Relaxed structures from a DFT study of an adlayer of atomic Si on Si/Ti-terminated Ti5Si3(0001)

They can include metastable forms and reference structures, such as a clean host or a free molecule. Learned potentials proposed many of the starting structures, and made any amorphous part.

A slab (Si45Ti54, net moment 1.1 μB), relaxed in rev-vdW-DF2 with the first 48 atoms held:
99
Lattice="12.894 0 0 -6.447 11.1665 0 0 0 25" pbc="T T F"
Si 6.447 0.807 6
Si 2.525 1.458 6
Si 10.369 1.458 6
Ti 0 1.858 6
Ti 4.838 2.793 6
Ti 8.056 2.793 6
Si 0 4.529 6
Si 3.922 5.18 6
Si 8.972 5.18 6
Ti 6.447 5.58 6
Ti -1.609 6.515 6
Ti 1.609 6.515 6
Si 6.447 8.251 6
Si -2.525 8.902 6
Si 2.525 8.902 6
Ti 0 9.303 6
Ti -4.838 10.237 6
Ti 4.838 10.237 6
Ti 4.298 0 7.276
Ti 8.596 0 7.276
Ti -2.149 3.722 7.276
Ti 2.149 3.722 7.276
Ti -4.298 7.444 7.276
Ti 4.298 7.444 7.276
Ti 1.609 0.929 8.552
Ti 11.285 0.929 8.552
Ti 6.447 1.864 8.552
Si 3.922 2.264 8.552
Si 8.972 2.264 8.552
Si 0 2.915 8.552
Ti 4.838 4.651 8.552
Ti 8.056 4.651 8.552
Ti 0 5.586 8.552
Si -2.525 5.987 8.552
Si 2.525 5.987 8.552
Si 6.447 6.637 8.552
Ti -1.609 8.373 8.552
Ti 1.609 8.373 8.552
Ti 6.447 9.308 8.552
Si -3.922 9.709 8.552
Si 3.922 9.709 8.552
Si 0 10.36 8.552
Ti 4.298 0 9.829
Ti 8.596 0 9.829
Ti -2.149 3.722 9.829
Ti 2.149 3.722 9.829
Ti -4.298 7.444 9.829
Ti 4.298 7.444 9.829
Ti 6.457 5.532 11.033
Ti -1.579 6.5 11.041
Ti 0.012 9.284 11.046
Si 6.451 0.77 11.108
Si 10.35 1.455 11.071
Ti -0.005 1.842 11.077
Ti 4.842 2.792 11.052
Ti 8.023 2.816 11.063
Si 0.015 4.483 11.071
Si 3.905 5.202 11.135
Si 8.984 5.196 11.064
Ti 1.574 6.55 11.114
Si 6.454 8.204 11.104
Si -2.518 8.89 11.118
Si 2.552 8.948 11.088
Ti -4.818 10.221 11.108
Ti 4.898 10.258 11.11
Si 2.55 1.482 11.195
Ti 10.682 3.673 12.389
Ti 2.18 3.815 12.541
Ti -4.244 7.431 12.538
Ti 4.209 7.535 12.528
Ti -2.125 11.126 12.512
Ti 8.658 0.056 12.552
Ti 0.052 5.532 13.432
Si 6.341 6.631 13.411
Ti 1.409 0.757 13.538
Ti 6.327 1.827 13.503
Ti 8.067 4.774 13.523
Si -2.434 5.904 13.474
Ti -1.323 8.255 13.46
Ti 1.718 8.524 13.55
Ti 6.529 9.25 13.499
Ti 11.187 1.159 13.61
Si 3.804 2.195 13.581
Si 0.084 2.939 13.58
Ti 4.948 4.53 13.576
Si 0.035 10.397 13.611
Si 8.811 2.35 13.661
Si -3.801 9.672 13.674
Si 2.523 6.036 13.783
Si 4.046 9.827 13.756
Si -1.723 3.78 14.948
Si -2.989 7.512 15.212
Si 0.743 7.185 15.329
Si 7.595 7.492 15.33
Si 5.737 10.935 15.323
Si 6.986 3.295 15.357
Si 6.297 5.506 15.628
Si -1.207 5.985 15.799
Si -5.18 9.875 15.857

A slab (Si45Ti54, net moment 1.1 μB), relaxed in rev-vdW-DF2 with the first 48 atoms held:
99
Lattice="12.894 0 0 -6.447 11.1665 0 0 0 25" pbc="T T F"
Si 6.447 0.807 6
Si 2.525 1.458 6
Si 10.369 1.458 6
Ti 0 1.858 6
Ti 4.838 2.793 6
Ti 8.056 2.793 6
Si 0 4.529 6
Si 3.922 5.18 6
Si 8.972 5.18 6
Ti 6.447 5.58 6
Ti -1.609 6.515 6
Ti 1.609 6.515 6
Si 6.447 8.251 6
Si -2.525 8.902 6
Si 2.525 8.902 6
Ti 0 9.303 6
Ti -4.838 10.237 6
Ti 4.838 10.237 6
Ti 4.298 0 7.276
Ti 8.596 0 7.276
Ti -2.149 3.722 7.276
Ti 2.149 3.722 7.276
Ti -4.298 7.444 7.276
Ti 4.298 7.444 7.276
Ti 1.609 0.929 8.552
Ti 11.285 0.929 8.552
Ti 6.447 1.864 8.552
Si 3.922 2.264 8.552
Si 8.972 2.264 8.552
Si 0 2.915 8.552
Ti 4.838 4.651 8.552
Ti 8.056 4.651 8.552
Ti 0 5.586 8.552
Si -2.525 5.987 8.552
Si 2.525 5.987 8.552
Si 6.447 6.637 8.552
Ti -1.609 8.373 8.552
Ti 1.609 8.373 8.552
Ti 6.447 9.308 8.552
Si -3.922 9.709 8.552
Si 3.922 9.709 8.552
Si 0 10.36 8.552
Ti 4.298 0 9.829
Ti 8.596 0 9.829
Ti -2.149 3.722 9.829
Ti 2.149 3.722 9.829
Ti -4.298 7.444 9.829
Ti 4.298 7.444 9.829
Ti 6.457 5.531 11.031
Ti -1.578 6.5 11.041
Ti 0.013 9.285 11.045
Si 6.451 0.771 11.108
Si 10.351 1.454 11.071
Ti -0.004 1.841 11.076
Ti 4.841 2.792 11.051
Ti 8.022 2.816 11.065
Si 0.015 4.482 11.072
Si 3.904 5.203 11.134
Si 8.984 5.196 11.064
Ti 1.574 6.551 11.113
Si 6.454 8.204 11.104
Si -2.517 8.89 11.118
Si 2.552 8.949 11.089
Ti -4.818 10.22 11.108
Ti 4.898 10.258 11.11
Si 2.55 1.481 11.195
Ti 10.681 3.671 12.388
Ti 2.18 3.815 12.539
Ti -4.243 7.429 12.537
Ti 4.209 7.538 12.528
Ti -2.123 11.125 12.512
Ti 8.658 0.059 12.554
Ti 0.053 5.53 13.43
Si 6.341 6.631 13.407
Ti 1.41 0.753 13.54
Ti 6.325 1.826 13.504
Ti 8.064 4.774 13.521
Si -2.434 5.902 13.474
Ti -1.321 8.253 13.46
Ti 6.53 9.251 13.498
Ti 11.184 1.165 13.615
Si 3.802 2.194 13.579
Si 0.086 2.939 13.578
Ti 4.95 4.529 13.574
Ti 1.721 8.524 13.552
Si 0.036 10.396 13.614
Si 8.808 2.352 13.666
Si -3.799 9.671 13.671
Si 2.527 6.035 13.781
Si 4.046 9.829 13.756
Si -1.715 3.783 14.943
Si -2.99 7.513 15.209
Si 0.742 7.18 15.323
Si 7.595 7.492 15.323
Si 5.739 10.935 15.322
Si 6.979 3.3 15.356
Si 6.29 5.512 15.627
Si -1.209 5.983 15.803
Si -5.176 9.875 15.854

A slab (Si45Ti54, net moment 1.1 μB), relaxed in rev-vdW-DF2 with the first 48 atoms held:
99
Lattice="12.894 0 0 -6.447 11.1665 0 0 0 25" pbc="T T F"
Si 6.447 0.807 6
Si 2.525 1.458 6
Si 10.369 1.458 6
Ti 0 1.858 6
Ti 4.838 2.793 6
Ti 8.056 2.793 6
Si 0 4.529 6
Si 3.922 5.18 6
Si 8.972 5.18 6
Ti 6.447 5.58 6
Ti -1.609 6.515 6
Ti 1.609 6.515 6
Si 6.447 8.251 6
Si -2.525 8.902 6
Si 2.525 8.902 6
Ti 0 9.303 6
Ti -4.838 10.237 6
Ti 4.838 10.237 6
Ti 4.298 0 7.276
Ti 8.596 0 7.276
Ti -2.149 3.722 7.276
Ti 2.149 3.722 7.276
Ti -4.298 7.444 7.276
Ti 4.298 7.444 7.276
Ti 1.609 0.929 8.552
Ti 11.285 0.929 8.552
Ti 6.447 1.864 8.552
Si 3.922 2.264 8.552
Si 8.972 2.264 8.552
Si 0 2.915 8.552
Ti 4.838 4.651 8.552
Ti 8.056 4.651 8.552
Ti 0 5.586 8.552
Si -2.525 5.987 8.552
Si 2.525 5.987 8.552
Si 6.447 6.637 8.552
Ti -1.609 8.373 8.552
Ti 1.609 8.373 8.552
Ti 6.447 9.308 8.552
Si -3.922 9.709 8.552
Si 3.922 9.709 8.552
Si 0 10.36 8.552
Ti 4.298 0 9.829
Ti 8.596 0 9.829
Ti -2.149 3.722 9.829
Ti 2.149 3.722 9.829
Ti -4.298 7.444 9.829
Ti 4.298 7.444 9.829
Si 10.362 1.46 11.045
Ti 0.009 1.827 11.024
Ti 4.869 2.801 11.042
Ti 6.44 5.537 11.024
Ti 0.007 9.284 11.034
Si 6.465 0.768 11.091
Ti 8.043 2.799 11.078
Si -0.002 4.469 11.124
Si 3.886 5.194 11.144
Si 8.981 5.19 11.074
Ti -1.594 6.503 11.064
Ti 1.559 6.534 11.092
Si 6.457 8.213 11.144
Si -2.531 8.892 11.115
Si 2.551 8.932 11.077
Ti -4.84 10.239 11.106
Ti 4.889 10.251 11.085
Si 2.566 1.488 11.176
Ti 8.676 0.048 12.537
Ti 10.657 3.656 12.487
Ti 4.211 7.499 12.516
Ti -2.094 11.144 12.477
Ti 2.154 3.784 12.566
Ti -4.277 7.42 12.558
Si 6.327 6.601 13.428
Ti 11.236 1.038 13.467
Ti 6.365 1.786 13.482
Ti 7.995 4.671 13.47
Ti -0.011 5.561 13.51
Ti -1.386 8.273 13.465
Ti 1.718 8.461 13.51
Ti 1.485 0.866 13.564
Si 3.838 2.194 13.589
Si -0.018 2.948 13.558
Ti 4.91 4.526 13.577
Si -2.496 5.905 13.574
Ti 6.582 9.213 13.624
Si -3.772 9.687 13.627
Si 0.057 10.366 13.59
Si 2.512 6.016 13.749
Si 4.05 9.769 13.72
Si 8.875 2.311 13.76
Si -3.123 7.729 15.252
Si 6.955 3.193 15.374
Si 7.483 7.413 15.415
Si 0.556 7.456 15.36
Si 5.692 10.956 15.364
Si 6.313 5.381 15.611
Si -4.772 10.629 15.638
Si -1.335 6.187 15.726
Si 6.584 9.227 16.721

A slab (Si45Ti54, net moment 1.1 μB), relaxed in rev-vdW-DF2 with the first 48 atoms held:
99
Lattice="12.894 0 0 -6.447 11.1665 0 0 0 25" pbc="T T F"
Si 6.447 0.807 6
Si 2.525 1.458 6
Si 10.369 1.458 6
Ti 0 1.858 6
Ti 4.838 2.793 6
Ti 8.056 2.793 6
Si 0 4.529 6
Si 3.922 5.18 6
Si 8.972 5.18 6
Ti 6.447 5.58 6
Ti -1.609 6.515 6
Ti 1.609 6.515 6
Si 6.447 8.251 6
Si -2.525 8.902 6
Si 2.525 8.902 6
Ti 0 9.303 6
Ti -4.838 10.237 6
Ti 4.838 10.237 6
Ti 4.298 0 7.276
Ti 8.596 0 7.276
Ti -2.149 3.722 7.276
Ti 2.149 3.722 7.276
Ti -4.298 7.444 7.276
Ti 4.298 7.444 7.276
Ti 1.609 0.929 8.552
Ti 11.285 0.929 8.552
Ti 6.447 1.864 8.552
Si 3.922 2.264 8.552
Si 8.972 2.264 8.552
Si 0 2.915 8.552
Ti 4.838 4.651 8.552
Ti 8.056 4.651 8.552
Ti 0 5.586 8.552
Si -2.525 5.987 8.552
Si 2.525 5.987 8.552
Si 6.447 6.637 8.552
Ti -1.609 8.373 8.552
Ti 1.609 8.373 8.552
Ti 6.447 9.308 8.552
Si -3.922 9.709 8.552
Si 3.922 9.709 8.552
Si 0 10.36 8.552
Ti 4.298 0 9.829
Ti 8.596 0 9.829
Ti -2.149 3.722 9.829
Ti 2.149 3.722 9.829
Ti -4.298 7.444 9.829
Ti 4.298 7.444 9.829
Ti 4.867 2.823 11.011
Ti 6.449 5.551 11.037
Ti 1.572 6.536 11.048
Ti 4.851 10.24 11.039
Si 6.45 0.8 11.079
Si 2.58 1.483 11.139
Si 10.344 1.466 11.079
Ti 0.015 1.807 11.116
Ti 8.03 2.813 11.1
Si -0.001 4.493 11.131
Si 9.004 5.178 11.091
Ti -1.596 6.521 11.092
Si 6.45 8.228 11.134
Si -2.549 8.907 11.095
Si 2.543 8.937 11.085
Ti -0.002 9.29 11.078
Ti -4.848 10.264 11.054
Si 3.87 5.196 11.164
Ti 8.561 0.058 12.53
Ti -4.241 7.411 12.509
Ti 4.252 7.502 12.463
Ti -2.072 11.124 12.499
Ti 10.768 3.635 12.556
Ti 2.078 3.695 12.564
Si 6.373 6.697 13.396
Si -3.933 9.663 13.45
Ti 11.149 0.947 13.51
Si 3.924 2.281 13.504
Ti 4.996 4.557 13.522
Ti 8.051 4.754 13.517
Ti 0.105 5.706 13.524
Ti -1.626 8.346 13.498
Ti 1.706 8.298 13.498
Ti 6.417 9.511 13.515
Ti 1.733 0.892 13.585
Ti 6.384 1.761 13.558
Si -2.436 5.868 13.635
Si 2.637 5.932 13.594
Si 3.888 9.731 13.606
Si 8.875 2.341 13.746
Si 0.083 10.255 13.692
Si 0.01 2.83 13.78
Si -2.427 10.743 15.057
Si -3.323 7.423 15.155
Si -0.182 0.64 15.34
Si 0.169 8.235 15.325
Si 6.922 3.33 15.371
Si 7.295 7.762 15.355
Si 6.258 5.551 15.565
Si -4.866 10.358 15.762
Si -1.84 8.801 16.377

A slab (Si48Ti54, net moment 1.1 μB), relaxed in rev-vdW-DF2 with the first 48 atoms held:
102
Lattice="12.894 0 0 -6.447 11.1665 0 0 0 25" pbc="T T F"
Si 6.447 0.807 6
Si 2.525 1.458 6
Si 10.369 1.458 6
Ti 0 1.858 6
Ti 4.838 2.793 6
Ti 8.056 2.793 6
Si 0 4.529 6
Si 3.922 5.18 6
Si 8.972 5.18 6
Ti 6.447 5.58 6
Ti -1.609 6.515 6
Ti 1.609 6.515 6
Si 6.447 8.251 6
Si -2.525 8.902 6
Si 2.525 8.902 6
Ti 0 9.303 6
Ti -4.838 10.237 6
Ti 4.838 10.237 6
Ti 4.298 0 7.276
Ti 8.596 0 7.276
Ti -2.149 3.722 7.276
Ti 2.149 3.722 7.276
Ti -4.298 7.444 7.276
Ti 4.298 7.444 7.276
Ti 1.609 0.929 8.552
Ti 11.285 0.929 8.552
Ti 6.447 1.864 8.552
Si 3.922 2.264 8.552
Si 8.972 2.264 8.552
Si 0 2.915 8.552
Ti 4.838 4.651 8.552
Ti 8.056 4.651 8.552
Ti 0 5.586 8.552
Si -2.525 5.987 8.552
Si 2.525 5.987 8.552
Si 6.447 6.637 8.552
Ti -1.609 8.373 8.552
Ti 1.609 8.373 8.552
Ti 6.447 9.308 8.552
Si -3.922 9.709 8.552
Si 3.922 9.709 8.552
Si 0 10.36 8.552
Ti 4.298 0 9.829
Ti 8.596 0 9.829
Ti -2.149 3.722 9.829
Ti 2.149 3.722 9.829
Ti -4.298 7.444 9.829
Ti 4.298 7.444 9.829
Ti 0 1.822 11.042
Ti 4.874 2.775 11.038
Ti 6.457 5.585 11.035
Ti 0.02 9.253 11.026
Si 6.436 0.731 11.149
Si 2.556 1.476 11.139
Si 10.334 1.458 11.085
Ti 7.984 2.82 11.132
Si -0.001 4.488 11.129
Si 3.917 5.17 11.098
Si 8.988 5.212 11.074
Ti -1.588 6.498 11.069
Ti 1.596 6.539 11.094
Si 6.487 8.238 11.107
Si -2.514 8.89 11.084
Ti 4.874 10.249 11.079
Ti -4.841 10.253 11.121
Si 2.559 8.947 11.161
Ti 4.368 7.448 12.332
Ti 10.647 3.697 12.432
Ti 2.138 3.734 12.543
Ti 8.596 0.097 12.555
Ti -4.23 7.537 12.552
Ti -2.222 11.057 12.552
Si 3.891 2.272 13.421
Si -0.093 2.938 13.429
Ti 5.134 4.497 13.421
Si 2.708 6.013 13.423
Ti 11.402 0.815 13.507
Ti 8.18 4.785 13.543
Si 6.506 6.641 13.532
Si 3.813 9.715 13.54
Si 0.04 10.316 13.532
Ti 1.599 1.077 13.594
Ti 6.354 1.74 13.606
Ti 0.137 5.607 13.559
Si -2.437 6.062 13.592
Ti 1.561 8.288 13.595
Ti -1.508 8.361 13.592
Ti 6.31 9.227 13.618
Si 8.853 2.286 13.757
Si -4.074 9.75 13.793
Si -1.912 4.037 14.883
Si 4.231 7.765 14.891
Si 3.958 0.557 15.136
Si 3.231 4.509 15.239
Si 7.11 3.567 15.344
Si 1.301 3.247 15.4
Si -5.905 10.749 15.364
Si -0.224 7.263 15.552
Si 2.144 6.716 15.749
Si 4.98 2.787 15.767
Si -0.237 4.923 16.315
Si 1.98 1.126 16.39

A slab (Si48Ti54, net moment 1.1 μB), relaxed in rev-vdW-DF2 with the first 48 atoms held:
102
Lattice="12.894 0 0 -6.447 11.1665 0 0 0 25" pbc="T T F"
Si 6.447 0.807 6
Si 2.525 1.458 6
Si 10.369 1.458 6
Ti 0 1.858 6
Ti 4.838 2.793 6
Ti 8.056 2.793 6
Si 0 4.529 6
Si 3.922 5.18 6
Si 8.972 5.18 6
Ti 6.447 5.58 6
Ti -1.609 6.515 6
Ti 1.609 6.515 6
Si 6.447 8.251 6
Si -2.525 8.902 6
Si 2.525 8.902 6
Ti 0 9.303 6
Ti -4.838 10.237 6
Ti 4.838 10.237 6
Ti 4.298 0 7.276
Ti 8.596 0 7.276
Ti -2.149 3.722 7.276
Ti 2.149 3.722 7.276
Ti -4.298 7.444 7.276
Ti 4.298 7.444 7.276
Ti 1.609 0.929 8.552
Ti 11.285 0.929 8.552
Ti 6.447 1.864 8.552
Si 3.922 2.264 8.552
Si 8.972 2.264 8.552
Si 0 2.915 8.552
Ti 4.838 4.651 8.552
Ti 8.056 4.651 8.552
Ti 0 5.586 8.552
Si -2.525 5.987 8.552
Si 2.525 5.987 8.552
Si 6.447 6.637 8.552
Ti -1.609 8.373 8.552
Ti 1.609 8.373 8.552
Ti 6.447 9.308 8.552
Si -3.922 9.709 8.552
Si 3.922 9.709 8.552
Si 0 10.36 8.552
Ti 4.298 0 9.829
Ti 8.596 0 9.829
Ti -2.149 3.722 9.829
Ti 2.149 3.722 9.829
Ti -4.298 7.444 9.829
Ti 4.298 7.444 9.829
Ti 8.01 2.851 11
Ti 6.454 5.482 10.989
Ti -1.527 6.573 11.036
Si 6.445 0.81 11.062
Si 2.51 1.477 11.073
Ti -0.038 1.816 11.13
Ti 4.803 2.784 11.105
Si 0.008 4.491 11.073
Si 3.885 5.195 11.092
Si 9.04 5.213 11.139
Ti 1.604 6.52 11.087
Si 6.453 8.192 11.138
Si -2.553 8.934 11.106
Ti -0.001 9.295 11.074
Ti -4.86 10.244 11.063
Ti 4.848 10.239 11.076
Si 10.312 1.467 11.157
Si 2.544 8.914 11.15
Ti 4.325 0.072 12.388
Ti -2.101 3.689 12.544
Ti 2.114 3.701 12.543
Ti 4.305 7.452 12.526
Ti 2.059 11.142 12.495
Ti -4.264 7.474 12.585
Si 6.503 6.548 13.322
Ti 6.351 2.1 13.423
Si 8.826 2.246 13.418
Ti 0.08 5.622 13.427
Si -2.393 6.029 13.421
Ti 1.603 0.897 13.469
Ti 4.822 4.615 13.481
Ti 6.399 9.575 13.452
Si -3.891 9.754 13.473
Ti 8.213 4.654 13.635
Si 2.527 5.998 13.626
Ti 1.467 8.396 13.573
Ti -1.652 8.515 13.589
Si 3.815 9.744 13.629
Si -0.029 10.444 13.639
Ti 11.042 1.016 13.725
Si 3.843 2.259 13.721
Si 0.047 2.872 13.772
Si -2.494 11.161 15.003
Si 3.363 7.827 15.116
Si -1.312 4.463 15.154
Si 7.562 8.146 15.222
Si -0.174 0.59 15.393
Si 9.857 2.944 15.441
Si 6.333 4.383 15.41
Si -3.624 6.565 15.439
Si 5.44 6.759 15.43
Si -1.192 6.897 15.528
Si -4.748 10.489 15.766
Si 8.408 4.571 16.438

A slab (Si48Ti54, net moment 1.1 μB), relaxed in rev-vdW-DF2 with the first 48 atoms held:
102
Lattice="12.894 0 0 -6.447 11.1665 0 0 0 25" pbc="T T F"
Si 6.447 0.807 6
Si 2.525 1.458 6
Si 10.369 1.458 6
Ti 0 1.858 6
Ti 4.838 2.793 6
Ti 8.056 2.793 6
Si 0 4.529 6
Si 3.922 5.18 6
Si 8.972 5.18 6
Ti 6.447 5.58 6
Ti -1.609 6.515 6
Ti 1.609 6.515 6
Si 6.447 8.251 6
Si -2.525 8.902 6
Si 2.525 8.902 6
Ti 0 9.303 6
Ti -4.838 10.237 6
Ti 4.838 10.237 6
Ti 4.298 0 7.276
Ti 8.596 0 7.276
Ti -2.149 3.722 7.276
Ti 2.149 3.722 7.276
Ti -4.298 7.444 7.276
Ti 4.298 7.444 7.276
Ti 1.609 0.929 8.552
Ti 11.285 0.929 8.552
Ti 6.447 1.864 8.552
Si 3.922 2.264 8.552
Si 8.972 2.264 8.552
Si 0 2.915 8.552
Ti 4.838 4.651 8.552
Ti 8.056 4.651 8.552
Ti 0 5.586 8.552
Si -2.525 5.987 8.552
Si 2.525 5.987 8.552
Si 6.447 6.637 8.552
Ti -1.609 8.373 8.552
Ti 1.609 8.373 8.552
Ti 6.447 9.308 8.552
Si -3.922 9.709 8.552
Si 3.922 9.709 8.552
Si 0 10.36 8.552
Ti 4.298 0 9.829
Ti 8.596 0 9.829
Ti -2.149 3.722 9.829
Ti 2.149 3.722 9.829
Ti -4.298 7.444 9.829
Ti 4.298 7.444 9.829
Ti -0.02 1.825 11.037
Si 8.968 5.187 11.027
Ti 6.456 5.58 11.032
Ti 0.021 9.261 11.028
Si 6.45 0.743 11.12
Si 10.318 1.473 11.071
Ti 4.846 2.775 11.066
Ti 7.975 2.82 11.093
Si -0.004 4.483 11.11
Si 3.912 5.207 11.141
Ti -1.602 6.487 11.084
Ti 1.57 6.535 11.055
Si 6.475 8.225 11.106
Si -2.514 8.893 11.076
Ti -4.815 10.226 11.078
Ti 4.885 10.264 11.117
Si 2.531 1.46 11.177
Si 2.556 8.929 11.152
Ti 10.652 3.748 12.431
Ti 2.127 3.726 12.518
Ti -4.212 7.402 12.492
Ti 4.379 7.577 12.519
Ti -2.149 11.099 12.516
Ti 8.639 0.016 12.577
Si 3.843 2.263 13.442
Si -0.057 2.914 13.419
Ti 5.115 4.528 13.446
Si 2.706 6.01 13.416
Ti 11.116 1.087 13.539
Ti 8.168 4.808 13.501
Ti 0.167 5.553 13.532
Ti -1.505 8.365 13.495
Ti 6.502 9.291 13.534
Ti 6.32 1.738 13.564
Si 6.491 6.678 13.586
Si -3.892 9.64 13.62
Si 0.066 10.311 13.565
Ti 1.474 0.856 13.662
Si 8.778 2.319 13.675
Si -2.396 6.053 13.679
Ti 1.562 8.262 13.663
Si 3.982 9.775 13.778
Si -1.817 3.97 14.942
Si 4.102 0.487 15.072
Si 3.216 4.409 15.225
Si 7.124 3.571 15.299
Si 1.373 3.006 15.381
Si 5.714 11.056 15.359
Si -0.448 7.251 15.457
Si 1.846 6.484 15.639
Si 5.017 2.757 15.734
Si -5.149 10.04 15.741
Si -0.044 4.898 16.282
Si 2.199 0.924 16.482

A slab (Si51Ti54, net moment 1.1 μB), relaxed in rev-vdW-DF2 with the first 48 atoms held:
105
Lattice="12.894 0 0 -6.447 11.1665 0 0 0 25" pbc="T T F"
Si 6.447 0.807 6
Si 2.525 1.458 6
Si 10.369 1.458 6
Ti 0 1.858 6
Ti 4.838 2.793 6
Ti 8.056 2.793 6
Si 0 4.529 6
Si 3.922 5.18 6
Si 8.972 5.18 6
Ti 6.447 5.58 6
Ti -1.609 6.515 6
Ti 1.609 6.515 6
Si 6.447 8.251 6
Si -2.525 8.902 6
Si 2.525 8.902 6
Ti 0 9.303 6
Ti -4.838 10.237 6
Ti 4.838 10.237 6
Ti 4.298 0 7.276
Ti 8.596 0 7.276
Ti -2.149 3.722 7.276
Ti 2.149 3.722 7.276
Ti -4.298 7.444 7.276
Ti 4.298 7.444 7.276
Ti 1.609 0.929 8.552
Ti 11.285 0.929 8.552
Ti 6.447 1.864 8.552
Si 3.922 2.264 8.552
Si 8.972 2.264 8.552
Si 0 2.915 8.552
Ti 4.838 4.651 8.552
Ti 8.056 4.651 8.552
Ti 0 5.586 8.552
Si -2.525 5.987 8.552
Si 2.525 5.987 8.552
Si 6.447 6.637 8.552
Ti -1.609 8.373 8.552
Ti 1.609 8.373 8.552
Ti 6.447 9.308 8.552
Si -3.922 9.709 8.552
Si 3.922 9.709 8.552
Si 0 10.36 8.552
Ti 4.298 0 9.829
Ti 8.596 0 9.829
Ti -2.149 3.722 9.829
Ti 2.149 3.722 9.829
Ti -4.298 7.444 9.829
Ti 4.298 7.444 9.829
Ti 6.458 5.511 11.012
Ti -1.535 6.553 10.98
Ti -0.024 9.302 11.043
Si 10.354 1.45 11.135
Ti 0.01 1.816 11.054
Ti 4.894 2.834 11.061
Ti 8.086 2.802 11.083
Si 0.009 4.478 11.139
Si 9.033 5.212 11.092
Ti 1.562 6.521 11.053
Si 6.443 8.199 11.08
Si -2.573 8.92 11.075
Si 2.508 8.919 11.071
Ti 4.831 10.21 11.059
Ti -4.892 10.271 11.071
Si 6.462 0.78 11.168
Si 2.561 1.487 11.15
Si 3.882 5.196 11.159
Ti 10.732 3.666 12.542
Ti 4.226 7.524 12.455
Ti -2.162 11.115 12.485
Ti 2.18 11.12 12.545
Ti 2.162 3.722 12.592
Ti -4.31 7.499 12.55
Si -2.501 5.985 13.292
Ti 7.975 4.67 13.415
Si 6.324 6.626 13.39
Ti -1.543 8.377 13.444
Ti 11.416 0.757 13.525
Si 3.999 2.188 13.505
Si 2.541 6.089 13.516
Ti 1.493 8.406 13.479
Ti 6.394 9.222 13.477
Ti 1.624 0.938 13.642
Ti 6.524 1.934 13.619
Si 9.034 2.206 13.62
Si 0.009 2.886 13.574
Ti 0.041 5.521 13.631
Si -3.926 9.748 13.632
Si -0.014 10.456 13.589
Ti 4.783 4.65 13.719
Si 3.881 9.656 13.727
Si 7.625 7.661 15.189
Si 9.792 4.64 15.298
Si -2.951 7.132 15.34
Si -0.16 7.477 15.321
Si -5.819 10.49 15.403
Si 2.632 2.465 15.483
Si 2.372 4.79 15.514
Si 6.506 5.602 15.633
Si -0.525 1.628 15.714
Si 5.062 2.677 15.678
Si 7.59 3.44 15.677
Si -0.918 3.945 15.669
Si 4.545 4.795 16.592
Si 0.415 5.612 16.585
Si 1.428 0.925 16.862

A slab (Si51Ti54, net moment 1.1 μB), relaxed in rev-vdW-DF2 with the first 48 atoms held:
105
Lattice="12.894 0 0 -6.447 11.1665 0 0 0 25" pbc="T T F"
Si 6.447 0.807 6
Si 2.525 1.458 6
Si 10.369 1.458 6
Ti 0 1.858 6
Ti 4.838 2.793 6
Ti 8.056 2.793 6
Si 0 4.529 6
Si 3.922 5.18 6
Si 8.972 5.18 6
Ti 6.447 5.58 6
Ti -1.609 6.515 6
Ti 1.609 6.515 6
Si 6.447 8.251 6
Si -2.525 8.902 6
Si 2.525 8.902 6
Ti 0 9.303 6
Ti -4.838 10.237 6
Ti 4.838 10.237 6
Ti 4.298 0 7.276
Ti 8.596 0 7.276
Ti -2.149 3.722 7.276
Ti 2.149 3.722 7.276
Ti -4.298 7.444 7.276
Ti 4.298 7.444 7.276
Ti 1.609 0.929 8.552
Ti 11.285 0.929 8.552
Ti 6.447 1.864 8.552
Si 3.922 2.264 8.552
Si 8.972 2.264 8.552
Si 0 2.915 8.552
Ti 4.838 4.651 8.552
Ti 8.056 4.651 8.552
Ti 0 5.586 8.552
Si -2.525 5.987 8.552
Si 2.525 5.987 8.552
Si 6.447 6.637 8.552
Ti -1.609 8.373 8.552
Ti 1.609 8.373 8.552
Ti 6.447 9.308 8.552
Si -3.922 9.709 8.552
Si 3.922 9.709 8.552
Si 0 10.36 8.552
Ti 4.298 0 9.829
Ti 8.596 0 9.829
Ti -2.149 3.722 9.829
Ti 2.149 3.722 9.829
Ti -4.298 7.444 9.829
Ti 4.298 7.444 9.829
Ti 4.865 2.825 11.018
Ti 8.013 2.833 11.005
Si 3.908 5.223 11.039
Ti 6.461 5.524 10.964
Ti -1.579 6.533 11.039
Si 6.448 0.8 11.133
Ti -0.013 1.793 11.066
Si -0.014 4.48 11.079
Si 9.011 5.184 11.126
Ti 1.571 6.523 11.108
Si 6.457 8.211 11.092
Si -2.551 8.937 11.107
Si 2.536 8.898 11.107
Ti 0.001 9.305 11.121
Ti 4.842 10.215 11.149
Ti -4.858 10.255 11.075
Si 10.32 1.449 11.158
Si 2.562 1.489 11.193
Ti 2.165 3.888 12.443
Ti 4.359 0.033 12.51
Ti 10.73 3.657 12.549
Ti -4.256 7.441 12.501
Ti 4.276 7.495 12.51
Ti 2.134 11.043 12.534
Si 6.482 6.607 13.276
Si 8.781 2.163 13.396
Si 3.799 2.364 13.381
Ti 4.891 4.663 13.427
Ti -1.477 8.269 13.423
Si 0.127 2.938 13.459
Ti 0.021 5.641 13.453
Si -2.507 5.924 13.479
Ti 6.524 9.364 13.46
Si -3.812 9.658 13.486
Ti 8.117 4.59 13.608
Ti 1.632 8.412 13.608
Ti 1.618 0.85 13.731
Ti 11.179 1.092 13.707
Ti 6.267 1.955 13.671
Si 2.508 6.017 13.721
Si 0.005 10.359 13.725
Si 3.968 9.781 13.768
Si 3.519 7.753 15.183
Si 7.593 7.755 15.241
Si -2.08 9.939 15.166
Si 4.288 1.112 15.309
Si 9.863 2.907 15.303
Si -1.049 4.1 15.273
Si 6.284 3.975 15.431
Si 5.515 6.431 15.46
Si -1.274 6.706 15.522
Si 9.272 6.2 15.616
Si 5.749 10.867 15.556
Si 0.147 1.992 15.699
Si -4.928 10.082 15.776
Si 2.181 1.095 16.525
Si 8.333 4.25 16.488
